Relaxed crystal structures

ZnGaN2 (R-3m), relaxed in r2SCAN:
{"group": "R-3m", "cell": {"a": 3.276, "c": 31.106}, "sites": [["Zn", "6c", 0, 0, 0.0457], ["Ga", "6c", 0, 0, 0.215], ["N", "6c", 0, 0, 0.2756], ["N", "6c", 0, 0, 0.4752]]}

ZnGaN2 (P-3m1), relaxed in r2SCAN:
{"group": "P-3m1", "cell": {"a": 3.273, "c": 33.51}, "sites": [["Zn", "2d", "1/3", "2/3", 0.0299], ["N", "2d", "2/3", "1/3", 0.0425], ["Ga", "2d", "2/3", "1/3", 0.0993], ["N", "2d", "1/3", "2/3", 0.1199], ["Ga", "2d", "1/3", "2/3", 0.1767], ["N", "2d", "2/3", "1/3", 0.1967], ["Zn", "2d", "2/3", "1/3", 0.252], ["N", "2d", "2/3", "1/3", 0.3069], ["Ga", "2d", "1/3", "2/3", 0.328], ["N", "2d", "1/3", "2/3", 0.3846], ["Zn", "2d", "2/3", "1/3", 0.3954], ["N", "2c", 0, 0, 0.4836]]}

Zn3Ga2N5 (P-3m1), no spin, relaxed in r2SCAN:
{"group": "P-3m1", "cell": {"a": 3.307, "c": 28.337}, "sites": [["Zn", "2d", "1/3", "2/3", 0.0347], ["N", "2d", "2/3", "1/3", 0.0495], ["Ga", "2d", "2/3", "1/3", 0.1159], ["N", "2d", "1/3", "2/3", 0.1406], ["Zn", "2d", "1/3", "2/3", 0.2054], ["N", "2d", "1/3", "2/3", 0.2702], ["Ga", "2d", "2/3", "1/3", 0.295], ["N", "2d", "2/3", "1/3", 0.3619], ["Zn", "2d", "1/3", "2/3", 0.3738], ["N", "2c", 0, 0, 0.4807]]}

ZnGaN2 (R-3m), relaxed in r2SCAN:
{"group": "R-3m", "cell": {"a": 3.253, "c": 121.997}, "sites": [["N", "3a", 0, 0, 0], ["Zn", "6c", 0, 0, 0.6747], ["N", "6c", 0, 0, 0.6915], ["Zn", "6c", 0, 0, 0.0251], ["Zn", "6c", 0, 0, 0.7086], ["N", "6c", 0, 0, 0.0497], ["Zn", "6c", 0, 0, 0.3912], ["N", "6c", 0, 0, 0.4076], ["Ga", "6c", 0, 0, 0.0784], ["N", "6c", 0, 0, 0.0951], ["Ga", "6c", 0, 0, 0.4326], ["N", "6c", 0, 0, 0.4493], ["Ga", "6c", 0, 0, 0.1201], ["N", "6c", 0, 0, 0.1369], ["Ga", "6c", 0, 0, 0.4741], ["N", "6c", 0, 0, 0.4905], ["N", "3b", 0, 0, 0.5]]}

ZnGaN2 (P3m1), relaxed in r2SCAN:
{"group": "P3m1", "cell": {"a": 3.258, "c": 96.125}, "sites": [["Zn", "1a", 0, 0, 0], ["N", "1b", "1/3", "2/3", 0.0043], ["Ga", "1b", "1/3", "2/3", 0.0237], ["N", "1a", 0, 0, 0.0334], ["Zn", "1c", "2/3", "1/3", 0.046], ["N", "1c", "2/3", "1/3", 0.0664], ["Zn", "1a", 0, 0, 0.0684], ["Zn", "1c", "2/3", "1/3", 0.0891], ["N", "1a", 0, 0, 0.0983], ["Zn", "1b", "1/3", "2/3", 0.1094], ["N", "1b", "1/3", "2/3", 0.1302], ["Zn", "1a", 0, 0, 0.1313], ["Zn", "1b", "1/3", "2/3", 0.1522], ["N", "1a", 0, 0, 0.1618], ["Zn", "1c", "2/3", "1/3", 0.1726], ["N", "1c", "2/3", "1/3", 0.1935], ["Zn", "1a", 0, 0, 0.1944], ["Zn", "1c", "2/3", "1/3", 0.2154], ["N", "1a", 0, 0, 0.225], ["Zn", "1b", "1/3", "2/3", 0.2357], ["N", "1b", "1/3", "2/3", 0.2567], ["Zn", "1a", 0, 0, 0.2575], ["Zn", "1b", "1/3", "2/3", 0.2786], ["N", "1a", 0, 0, 0.2882], ["Zn", "1c", "2/3", "1/3", 0.2989], ["N", "1c", "2/3", "1/3", 0.3198], ["Zn", "1a", 0, 0, 0.3212], ["Zn", "1c", "2/3", "1/3", 0.3422], ["N", "1a", 0, 0, 0.3511], ["Zn", "1b", "1/3", "2/3", 0.3625], ["N", "1b", "1/3", "2/3", 0.3827], ["Ga", "1a", 0, 0, 0.3889], ["N", "1a", 0, 0, 0.4093], ["Ga", "1b", "1/3", "2/3", 0.4155], ["N", "1b", "1/3", "2/3", 0.4359], ["Ga", "1a", 0, 0, 0.4422], ["N", "1a", 0, 0, 0.4626], ["Ga", "1b", "1/3", "2/3", 0.4688], ["N", "1b", "1/3", "2/3", 0.4892], ["Ga", "1a", 0, 0, 0.4955], ["N", "1a", 0, 0, 0.5159], ["Ga", "1b", "1/3", "2/3", 0.5222], ["N", "1b", "1/3", "2/3", 0.5426], ["Ga", "1a", 0, 0, 0.5488], ["N", "1a", 0, 0, 0.5692], ["Ga", "1b", "1/3", "2/3", 0.5755], ["N", "1b", "1/3", "2/3", 0.5959], ["Ga", "1a", 0, 0, 0.6021], ["N", "1a", 0, 0, 0.6225], ["Ga", "1b", "1/3", "2/3", 0.6288], ["N", "1b", "1/3", "2/3", 0.6492], ["Ga", "1a", 0, 0, 0.6554], ["N", "1a", 0, 0, 0.6759], ["Ga", "1b", "1/3", "2/3", 0.6821], ["N", "1b", "1/3", "2/3", 0.7025], ["Ga", "1a", 0, 0, 0.7088], ["N", "1a", 0, 0, 0.7292], ["Ga", "1b", "1/3", "2/3", 0.7354], ["N", "1b", "1/3", "2/3", 0.7558], ["Ga", "1a", 0, 0, 0.7621], ["N", "1a", 0, 0, 0.7825], ["Ga", "1b", "1/3", "2/3", 0.7887], ["N", "1b", "1/3", "2/3", 0.8091], ["Ga", "1a", 0, 0, 0.8156], ["N", "1a", 0, 0, 0.8361], ["Zn", "1b", "1/3", "2/3", 0.8394], ["N", "1c", "2/3", "1/3", 0.8715], ["N", "1c", "2/3", "1/3", 0.8829], ["N", "1b", "1/3", "2/3", 0.9156], ["N", "1b", "1/3", "2/3", 0.9269], ["N", "1c", "2/3", "1/3", 0.9592], ["N", "1c", "2/3", "1/3", 0.9706]]}

ZnGaN2 (P3m1), relaxed in r2SCAN:
{"group": "P3m1", "cell": {"a": 3.251, "c": 101.583}, "sites": [["Zn", "1a", 0, 0, 0], ["N", "1b", "1/3", "2/3", 0.0032], ["Ga", "1b", "1/3", "2/3", 0.0227], ["N", "1a", 0, 0, 0.0287], ["Ga", "1a", 0, 0, 0.0481], ["N", "1b", "1/3", "2/3", 0.054], ["Ga", "1b", "1/3", "2/3", 0.0733], ["N", "1a", 0, 0, 0.0792], ["Ga", "1a", 0, 0, 0.0986], ["N", "1b", "1/3", "2/3", 0.1045], ["Ga", "1b", "1/3", "2/3", 0.1238], ["N", "1a", 0, 0, 0.1297], ["Ga", "1a", 0, 0, 0.1491], ["N", "1b", "1/3", "2/3", 0.155], ["Ga", "1b", "1/3", "2/3", 0.1743], ["N", "1a", 0, 0, 0.1802], ["Ga", "1a", 0, 0, 0.1996], ["N", "1b", "1/3", "2/3", 0.2055], ["Ga", "1b", "1/3", "2/3", 0.2248], ["N", "1a", 0, 0, 0.2307], ["Zn", "1a", 0, 0, 0.2497], ["N", "1b", "1/3", "2/3", 0.2606], ["Zn", "1c", "2/3", "1/3", 0.2691], ["N", "1c", "2/3", "1/3", 0.2903], ["Zn", "1b", "1/3", "2/3", 0.2891], ["Zn", "1c", "2/3", "1/3", 0.3101], ["N", "1b", "1/3", "2/3", 0.3201], ["Zn", "1a", 0, 0, 0.3294], ["N", "1a", 0, 0, 0.35], ["Zn", "1b", "1/3", "2/3", 0.3496], ["Zn", "1a", 0, 0, 0.3701], ["N", "1b", "1/3", "2/3", 0.3799], ["Zn", "1c", "2/3", "1/3", 0.3894], ["N", "1c", "2/3", "1/3", 0.4098], ["Zn", "1b", "1/3", "2/3", 0.4098], ["Zn", "1c", "2/3", "1/3", 0.4301], ["N", "1b", "1/3", "2/3", 0.4396], ["Zn", "1a", 0, 0, 0.4494], ["N", "1a", 0, 0, 0.4695], ["Zn", "1b", "1/3", "2/3", 0.4699], ["Zn", "1a", 0, 0, 0.4901], ["N", "1b", "1/3", "2/3", 0.4994], ["Zn", "1c", "2/3", "1/3", 0.5094], ["N", "1c", "2/3", "1/3", 0.5292], ["Zn", "1b", "1/3", "2/3", 0.5305], ["Zn", "1c", "2/3", "1/3", 0.5504], ["N", "1b", "1/3", "2/3", 0.5589], ["Zn", "1a", 0, 0, 0.5698], ["N", "1a", 0, 0, 0.5889], ["Ga", "1b", "1/3", "2/3", 0.5947], ["N", "1b", "1/3", "2/3", 0.614], ["Ga", "1a", 0, 0, 0.6199], ["N", "1a", 0, 0, 0.6393], ["Ga", "1b", "1/3", "2/3", 0.6452], ["N", "1b", "1/3", "2/3", 0.6645], ["Ga", "1a", 0, 0, 0.6704], ["N", "1a", 0, 0, 0.6898], ["Ga", "1b", "1/3", "2/3", 0.6957], ["N", "1b", "1/3", "2/3", 0.715], ["Ga", "1a", 0, 0, 0.7209], ["N", "1a", 0, 0, 0.7403], ["Ga", "1b", "1/3", "2/3", 0.7462], ["N", "1b", "1/3", "2/3", 0.7655], ["Ga", "1a", 0, 0, 0.7714], ["N", "1a", 0, 0, 0.7908], ["Ga", "1b", "1/3", "2/3", 0.7967], ["N", "1b", "1/3", "2/3", 0.816], ["Ga", "1a", 0, 0, 0.8221], ["N", "1a", 0, 0, 0.8416], ["Zn", "1b", "1/3", "2/3", 0.8448], ["N", "1c", "2/3", "1/3", 0.8752], ["N", "1c", "2/3", "1/3", 0.886], ["N", "1b", "1/3", "2/3", 0.917], ["N", "1b", "1/3", "2/3", 0.9277], ["N", "1c", "2/3", "1/3", 0.9588], ["N", "1c", "2/3", "1/3", 0.9696]]}

ZnGaN2 (Pna21), relaxed in r2SCAN:
{"group": "Pna2_1", "cell": {"a": 5.487, "b": 6.409, "c": 5.271}, "sites": [["Zn", "4a", 0.0829, 0.6254, 0], ["Ga", "4a", 0.0842, 0.1247, -0.0021], ["N", "4a", 0.0775, 0.12, 0.3647], ["N", "4a", 0.0839, 0.63, 0.3762]]}

ZnGaN2 (P3m1), relaxed in r2SCAN:
{"group": "P3m1", "cell": {"a": 3.252, "c": 98.168}, "sites": [["Zn", "1a", 0, 0, 0], ["N", "1b", "1/3", "2/3", 0.0092], ["Zn", "1c", "2/3", "1/3", 0.0199], ["N", "1c", "2/3", "1/3", 0.0406], ["Zn", "1b", "1/3", "2/3", 0.0413], ["Zn", "1c", "2/3", "1/3", 0.0619], ["N", "1b", "1/3", "2/3", 0.0716], ["Zn", "1a", 0, 0, 0.0819], ["N", "1a", 0, 0, 0.1026], ["Zn", "1b", "1/3", "2/3", 0.1031], ["Zn", "1a", 0, 0, 0.1238], ["N", "1b", "1/3", "2/3", 0.1335], ["Zn", "1c", "2/3", "1/3", 0.1438], ["N", "1c", "2/3", "1/3", 0.1645], ["Zn", "1b", "1/3", "2/3", 0.165], ["Zn", "1c", "2/3", "1/3", 0.1857], ["N", "1b", "1/3", "2/3", 0.1954], ["Zn", "1a", 0, 0, 0.2057], ["N", "1a", 0, 0, 0.2264], ["Zn", "1b", "1/3", "2/3", 0.227], ["Zn", "1a", 0, 0, 0.2477], ["N", "1b", "1/3", "2/3", 0.2572], ["Zn", "1c", "2/3", "1/3", 0.2677], ["N", "1c", "2/3", "1/3", 0.2882], ["Zn", "1b", "1/3", "2/3", 0.2895], ["Zn", "1c", "2/3", "1/3", 0.3101], ["N", "1b", "1/3", "2/3", 0.3189], ["Zn", "1a", 0, 0, 0.3301], ["N", "1a", 0, 0, 0.3498], ["Ga", "1b", "1/3", "2/3", 0.3559], ["N", "1b", "1/3", "2/3", 0.3759], ["Ga", "1a", 0, 0, 0.382], ["N", "1a", 0, 0, 0.402], ["Ga", "1b", "1/3", "2/3", 0.4082], ["N", "1b", "1/3", "2/3", 0.4281], ["Ga", "1a", 0, 0, 0.4343], ["N", "1a", 0, 0, 0.4543], ["Ga", "1b", "1/3", "2/3", 0.4604], ["N", "1b", "1/3", "2/3", 0.4804], ["Ga", "1a", 0, 0, 0.4866], ["N", "1a", 0, 0, 0.5065], ["Ga", "1b", "1/3", "2/3", 0.5127], ["N", "1b", "1/3", "2/3", 0.5327], ["Ga", "1a", 0, 0, 0.5388], ["N", "1a", 0, 0, 0.5588], ["Ga", "1b", "1/3", "2/3", 0.5649], ["N", "1b", "1/3", "2/3", 0.5849], ["Ga", "1a", 0, 0, 0.5911], ["N", "1a", 0, 0, 0.611], ["Ga", "1b", "1/3", "2/3", 0.6172], ["N", "1b", "1/3", "2/3", 0.6372], ["Ga", "1a", 0, 0, 0.6433], ["N", "1a", 0, 0, 0.6633], ["Ga", "1b", "1/3", "2/3", 0.6694], ["N", "1b", "1/3", "2/3", 0.6894], ["Ga", "1a", 0, 0, 0.6956], ["N", "1a", 0, 0, 0.7155], ["Ga", "1b", "1/3", "2/3", 0.7217], ["N", "1b", "1/3", "2/3", 0.7417], ["Ga", "1a", 0, 0, 0.7478], ["N", "1a", 0, 0, 0.7678], ["Ga", "1b", "1/3", "2/3", 0.774], ["N", "1b", "1/3", "2/3", 0.7939], ["Ga", "1a", 0, 0, 0.8002], ["N", "1a", 0, 0, 0.8204], ["Zn", "1b", "1/3", "2/3", 0.8237], ["N", "1c", "2/3", "1/3", 0.8551], ["N", "1c", "2/3", "1/3", 0.8662], ["N", "1b", "1/3", "2/3", 0.8984], ["N", "1b", "1/3", "2/3", 0.9095], ["N", "1c", "2/3", "1/3", 0.9417], ["N", "1c", "2/3", "1/3", 0.9528]]}

ZnGaN2 (P3m1), no spin, relaxed in r2SCAN:
{"group": "P3m1", "cell": {"a": 3.235, "c": 38.013}, "sites": [["Zn", "1b", "1/3", "2/3", 0], ["N", "1a", 0, 0, 0.0074], ["Zn", "1a", 0, 0, 0.0594], ["N", "1b", "1/3", "2/3", 0.0874], ["Zn", "1c", "2/3", "1/3", 0.1118], ["N", "1c", "2/3", "1/3", 0.1668], ["Zn", "1b", "1/3", "2/3", 0.1672], ["Zn", "1c", "2/3", "1/3", 0.2224], ["N", "1b", "1/3", "2/3", 0.2462], ["Zn", "1a", 0, 0, 0.2748], ["N", "1a", 0, 0, 0.3259], ["Ga", "1b", "1/3", "2/3", 0.3416], ["N", "1b", "1/3", "2/3", 0.3933], ["Ga", "1a", 0, 0, 0.4092], ["N", "1a", 0, 0, 0.4609], ["Ga", "1b", "1/3", "2/3", 0.4768], ["N", "1b", "1/3", "2/3", 0.5285], ["Ga", "1a", 0, 0, 0.5444], ["N", "1a", 0, 0, 0.5961], ["Ga", "1b", "1/3", "2/3", 0.612], ["N", "1b", "1/3", "2/3", 0.6637], ["Ga", "1a", 0, 0, 0.6796], ["N", "1a", 0, 0, 0.7313], ["Ga", "1b", "1/3", "2/3", 0.7476], ["N", "1b", "1/3", "2/3", 0.7997], ["Zn", "1a", 0, 0, 0.8085], ["N", "1c", "2/3", "1/3", 0.8898], ["N", "1c", "2/3", "1/3", 0.9186]]}

ZnGaN2 (R3m), relaxed in r2SCAN:
{"group": "R3m", "cell": {"a": 3.235, "c": 95.71}, "sites": [["Zn", "3a", 0, 0, 0], ["Zn", "3a", 0, 0, 0.0441], ["Zn", "3a", 0, 0, 0.2693], ["Zn", "3a", 0, 0, 0.3976], ["Zn", "3a", 0, 0, 0.5823], ["Zn", "3a", 0, 0, 0.6901], ["Ga", "3a", 0, 0, 0.0879], ["Ga", "3a", 0, 0, 0.2224], ["Ga", "3a", 0, 0, 0.4751], ["Ga", "3a", 0, 0, 0.5289], ["Ga", "3a", 0, 0, 0.7815], ["Ga", "3a", 0, 0, 0.8353], ["N", "3a", 0, 0, 0.0673], ["N", "3a", 0, 0, 0.202], ["N", "3a", 0, 0, 0.2917], ["N", "3a", 0, 0, 0.3033], ["N", "3a", 0, 0, 0.3686], ["N", "3a", 0, 0, 0.4547], ["N", "3a", 0, 0, 0.5085], ["N", "3a", 0, 0, 0.5622], ["N", "3a", 0, 0, 0.6698], ["N", "3a", 0, 0, 0.7611], ["N", "3a", 0, 0, 0.8149], ["N", "3a", 0, 0, 0.9276]]}

ZnGaN2 (P3m1), no spin, relaxed in r2SCAN:
{"group": "P3m1", "cell": {"a": 3.252, "c": 95.509}, "sites": [["Zn", "1a", 0, 0, 0.0015], ["N", "1b", "1/3", "2/3", 0.0106], ["Zn", "1c", "2/3", "1/3", 0.0218], ["N", "1c", "2/3", "1/3", 0.0428], ["Zn", "1b", "1/3", "2/3", 0.0437], ["Zn", "1c", "2/3", "1/3", 0.0649], ["N", "1b", "1/3", "2/3", 0.0746], ["Zn", "1a", 0, 0, 0.0854], ["N", "1a", 0, 0, 0.1065], ["Zn", "1b", "1/3", "2/3", 0.1073], ["Zn", "1a", 0, 0, 0.1285], ["N", "1b", "1/3", "2/3", 0.1383], ["Zn", "1c", "2/3", "1/3", 0.149], ["N", "1c", "2/3", "1/3", 0.1702], ["Zn", "1b", "1/3", "2/3", 0.1709], ["Zn", "1c", "2/3", "1/3", 0.1921], ["N", "1b", "1/3", "2/3", 0.202], ["Zn", "1a", 0, 0, 0.2127], ["N", "1a", 0, 0, 0.2338], ["Zn", "1b", "1/3", "2/3", 0.2346], ["Zn", "1a", 0, 0, 0.2558], ["N", "1b", "1/3", "2/3", 0.2656], ["Zn", "1c", "2/3", "1/3", 0.2763], ["N", "1c", "2/3", "1/3", 0.2974], ["Zn", "1b", "1/3", "2/3", 0.2988], ["Zn", "1c", "2/3", "1/3", 0.32], ["N", "1b", "1/3", "2/3", 0.3289], ["Zn", "1a", 0, 0, 0.3405], ["N", "1a", 0, 0, 0.3608], ["Ga", "1b", "1/3", "2/3", 0.367], ["N", "1b", "1/3", "2/3", 0.3876], ["Ga", "1a", 0, 0, 0.3939], ["N", "1a", 0, 0, 0.4144], ["Ga", "1b", "1/3", "2/3", 0.4207], ["N", "1b", "1/3", "2/3", 0.4413], ["Ga", "1a", 0, 0, 0.4476], ["N", "1a", 0, 0, 0.4681], ["Ga", "1b", "1/3", "2/3", 0.4744], ["N", "1b", "1/3", "2/3", 0.495], ["Ga", "1a", 0, 0, 0.5013], ["N", "1a", 0, 0, 0.5218], ["Ga", "1b", "1/3", "2/3", 0.5281], ["N", "1b", "1/3", "2/3", 0.5487], ["Ga", "1a", 0, 0, 0.555], ["N", "1a", 0, 0, 0.5755], ["Ga", "1b", "1/3", "2/3", 0.5818], ["N", "1b", "1/3", "2/3", 0.6024], ["Ga", "1a", 0, 0, 0.6087], ["N", "1a", 0, 0, 0.6292], ["Ga", "1b", "1/3", "2/3", 0.6355], ["N", "1b", "1/3", "2/3", 0.6561], ["Ga", "1a", 0, 0, 0.6624], ["N", "1a", 0, 0, 0.6829], ["Ga", "1b", "1/3", "2/3", 0.6893], ["N", "1b", "1/3", "2/3", 0.7098], ["Ga", "1a", 0, 0, 0.7161], ["N", "1a", 0, 0, 0.7366], ["Ga", "1b", "1/3", "2/3", 0.743], ["N", "1b", "1/3", "2/3", 0.7635], ["Ga", "1a", 0, 0, 0.7698], ["N", "1a", 0, 0, 0.7903], ["Ga", "1b", "1/3", "2/3", 0.7967], ["N", "1b", "1/3", "2/3", 0.8172], ["Ga", "1a", 0, 0, 0.8237], ["N", "1a", 0, 0, 0.8444], ["Zn", "1b", "1/3", "2/3", 0.8478], ["N", "1c", "2/3", "1/3", 0.8802], ["N", "1c", "2/3", "1/3", 0.8916], ["N", "1b", "1/3", "2/3", 0.9246], ["N", "1b", "1/3", "2/3", 0.936], ["N", "1a", 0, 0, 0.9682], ["N", "1a", 0, 0, 0.9799]]}
